Relaxed surfaces of AlNiPt6 (P4/mmm)

Miller indices refer to the conventional cell with roughly a = 3.9 Å, c = 7.5 Å. A slab's termination, or an adsorbate's site, needn't be the most stable one. Unless it was free, the lattice is the bulk crystal's, which may come from another functional.

A (112) slab (4 Al, 4 Ni and 24 Pt atoms, net moment 5.5 μB), relaxed in RPBE:
32
Lattice="5.5892 0 0 0 9.521 0 0 0 21.1911" pbc="T T F"
Pt 1.388 0.62 7.171
Pt 4.201 0.62 7.171
Pt 0 3.095 7.223
Ni 0 7.849 7.197
Al 2.795 7.849 7.221
Pt 2.795 3.112 7.252
Pt 1.387 5.587 7.267
Pt 4.203 5.587 7.267
Al 0 6.211 9.409
Ni 2.795 6.208 9.435
Pt 1.395 8.464 9.352
Pt 4.194 8.464 9.352
Pt 0 1.481 9.522
Pt 2.795 1.472 9.475
Pt 1.397 3.98 9.616
Pt 4.193 3.98 9.616
Pt 1.398 6.859 11.575
Pt 4.191 6.859 11.575
Pt 0 9.367 11.716
Pt 2.795 9.358 11.669
Pt 1.4 2.375 11.839
Pt 4.19 2.375 11.839
Ni 0 4.631 11.756
Al 2.795 4.629 11.782
Pt 1.408 5.252 13.925
Pt 4.181 5.252 13.925
Pt 0 7.727 13.939
Pt 1.406 0.698 14.02
Pt 4.183 0.698 14.02
Al 0 2.99 13.971
Ni 2.795 2.99 13.994
Pt 2.795 7.744 13.968

A (112) slab with H added as an adsorbate (4 Al, 1 H, 4 Ni and 24 Pt atoms, net moment 5.4 μB), relaxed in RPBE with the first 16 atoms held:
33
Lattice="5.5892 0 0 0 9.521 0 0 0 21.1911" pbc="T T F"
Pt 1.388 0.62 5.921
Pt 4.201 0.62 5.921
Ni 0 7.849 5.947
Pt 0 3.095 5.973
Pt 2.795 3.112 6.002
Pt 1.387 5.587 6.017
Pt 4.203 5.587 6.017
Al 2.795 7.849 5.971
Pt 1.395 8.464 8.102
Pt 4.194 8.464 8.102
Pt 2.795 1.472 8.225
Al 0 6.211 8.159
Ni 2.795 6.208 8.185
Pt 0 1.481 8.272
Pt 1.397 3.98 8.366
Pt 4.193 3.98 8.366
Pt 1.396 6.857 10.318
Pt 4.193 6.857 10.318
Pt 2.795 9.355 10.418
Ni 0 4.624 10.505
Al 2.795 4.623 10.535
Pt 0 9.375 10.492
Pt 1.403 2.369 10.594
Pt 4.186 2.369 10.594
Al 0 2.995 12.714
Pt 1.407 5.245 12.675
Pt 4.182 5.245 12.675
Pt 0 7.704 12.693
Pt 2.795 7.706 12.702
Pt 1.375 0.674 12.813
Pt 4.215 0.674 12.813
Ni 2.795 3.007 12.776
H 2.795 1.3 13.713

A (112) slab with H added as an adsorbate (4 Al, 1 H, 4 Ni and 24 Pt atoms, net moment 5.7 μB), relaxed in RPBE with the first 16 atoms held:
33
Lattice="5.5892 0 0 0 9.521 0 0 0 21.1911" pbc="T T F"
Pt 1.388 0.62 5.921
Pt 4.201 0.62 5.921
Ni 0 7.849 5.947
Pt 0 3.095 5.973
Pt 2.795 3.112 6.002
Pt 1.387 5.587 6.017
Pt 4.203 5.587 6.017
Al 2.795 7.849 5.971
Pt 1.395 8.464 8.102
Pt 4.194 8.464 8.102
Pt 2.795 1.472 8.225
Al 0 6.211 8.159
Ni 2.795 6.208 8.185
Pt 0 1.481 8.272
Pt 1.397 3.98 8.366
Pt 4.193 3.98 8.366
Pt 1.39 6.86 10.329
Pt 4.184 6.863 10.335
Pt 2.793 9.354 10.423
Al 2.79 4.625 10.526
Ni 5.589 4.627 10.505
Pt 0 9.362 10.479
Pt 1.401 2.363 10.59
Pt 4.191 2.373 10.585
Ni 2.799 2.97 12.749
Al 5.588 2.972 12.727
Pt 1.402 5.203 12.673
Pt 4.172 5.216 12.673
Pt 2.83 7.7 12.747
Pt 5.556 7.687 12.731
Pt 1.405 0.722 12.794
Pt 4.184 0.706 12.765
H 1.409 8.379 13.615

A (112) slab with H added as an adsorbate (4 Al, 1 H, 4 Ni and 24 Pt atoms, net moment 5.2 μB), relaxed in RPBE with the first 16 atoms held:
33
Lattice="5.5892 0 0 0 9.521 0 0 0 21.1911" pbc="T T F"
Pt 1.388 0.62 5.921
Pt 4.201 0.62 5.921
Ni 0 7.849 5.947
Pt 0 3.095 5.973
Pt 2.795 3.112 6.002
Pt 1.387 5.587 6.017
Pt 4.203 5.587 6.017
Al 2.795 7.849 5.971
Pt 1.395 8.464 8.102
Pt 4.194 8.464 8.102
Pt 2.795 1.472 8.225
Al 0 6.211 8.159
Ni 2.795 6.208 8.185
Pt 0 1.481 8.272
Pt 1.397 3.98 8.366
Pt 4.193 3.98 8.366
Pt 1.399 6.841 10.33
Pt 4.192 6.841 10.33
Pt 2.796 9.356 10.406
Ni 0.001 4.629 10.51
Pt 0.001 9.361 10.461
Pt 1.403 2.379 10.592
Pt 4.188 2.379 10.591
Al 2.796 4.623 10.564
Al 0.001 2.987 12.715
Pt 1.393 5.25 12.742
Pt 4.199 5.251 12.743
Pt 0.002 7.715 12.677
Pt 2.797 7.782 12.7
Pt 1.406 0.69 12.763
Pt 4.187 0.69 12.763
Ni 2.796 2.964 12.789
H 2.795 4.555 13.69

A (112) slab with OH added as an adsorbate (4 Al, 1 H, 4 Ni, 1 O and 24 Pt atoms, net moment 5.8 μB), relaxed in RPBE with the first 16 atoms held:
34
Lattice="5.5892 0 0 0 9.521 0 0 0 21.1911" pbc="T T F"
Pt 1.388 0.62 5.921
Pt 4.201 0.62 5.921
Ni 0 7.849 5.947
Pt 0 3.095 5.973
Pt 2.795 3.112 6.002
Pt 1.387 5.587 6.017
Pt 4.203 5.587 6.017
Al 2.795 7.849 5.971
Pt 1.395 8.464 8.102
Pt 4.194 8.464 8.102
Pt 2.795 1.472 8.225
Al 0 6.211 8.159
Ni 2.795 6.208 8.185
Pt 0 1.481 8.272
Pt 1.397 3.98 8.366
Pt 4.193 3.98 8.366
Pt 1.388 6.843 10.308
Pt 4.181 6.865 10.294
Pt 0.001 9.369 10.434
Pt 2.774 9.353 10.381
Al 2.788 4.605 10.507
Ni 5.584 4.617 10.5
Pt 1.426 2.396 10.681
Pt 4.229 2.393 10.675
Pt 1.357 5.202 12.643
Pt 4.119 5.327 12.581
Pt 4.128 0.505 12.681
Pt 2.722 7.694 12.736
Pt 5.571 7.683 12.683
Pt 1.357 0.639 12.772
Al 0.015 2.936 12.935
Ni 2.829 2.933 12.874
O 4.414 3.045 14.341
H 4.347 2.306 14.973

A (112) slab with OH added as an adsorbate (4 Al, 1 H, 4 Ni, 1 O and 24 Pt atoms, net moment 5.8 μB), relaxed in RPBE with the first 16 atoms held:
34
Lattice="5.5892 0 0 0 9.521 0 0 0 21.1911" pbc="T T F"
Pt 1.388 0.62 5.921
Pt 4.201 0.62 5.921
Ni 0 7.849 5.947
Pt 0 3.095 5.973
Pt 2.795 3.112 6.002
Pt 1.387 5.587 6.017
Pt 4.203 5.587 6.017
Al 2.795 7.849 5.971
Pt 1.395 8.464 8.102
Pt 4.194 8.464 8.102
Pt 2.795 1.472 8.225
Al 0 6.211 8.159
Ni 2.795 6.208 8.185
Pt 0 1.481 8.272
Pt 1.397 3.98 8.366
Pt 4.193 3.98 8.366
Pt 1.398 6.849 10.303
Pt 4.191 6.849 10.303
Pt 2.795 9.348 10.388
Pt 0 9.359 10.443
Ni 0 4.611 10.508
Al 2.795 4.603 10.503
Pt 1.379 2.384 10.646
Pt 4.21 2.384 10.646
Pt 1.416 5.233 12.618
Pt 4.173 5.233 12.618
Pt 1.414 0.606 12.725
Pt 4.175 0.606 12.725
Pt 0 7.676 12.674
Pt 2.795 7.692 12.727
Ni 2.795 2.949 12.751
Al 0 2.93 13.081
O 0 2.923 14.84
H 0 3.754 15.338
